Relaxed crystal structures

ZrBeP2 (P3m1), relaxed in r2SCAN:
{"group": "P3m1", "cell": {"a": 3.659, "c": 5.979}, "sites": [["Zr", "1a", 0, 0, 0], ["P", "1b", "1/3", "2/3", 0.2525], ["Be", "1b", "1/3", "2/3", 0.609], ["P", "1c", "2/3", "1/3", 0.7187]]}

BaZrN2 (R-3m), relaxed in r2SCAN:
{"group": "R-3m", "cell": {"a": 3.415, "c": 18.908}, "sites": [["Ba", "3a", 0, 0, 0], ["Zr", "3b", 0, 0, 0.5], ["N", "6c", 0, 0, 0.2284]]}

SrZrN2 (P4/mmm), relaxed in r2SCAN:
{"group": "P4/mmm", "cell": {"a": 4.298, "c": 3.66}, "sites": [["Zr", "1a", 0, 0, 0], ["Sr", "1d", 0.5, 0.5, 0.5], ["N", "2f", 0, 0.5, 0]]}
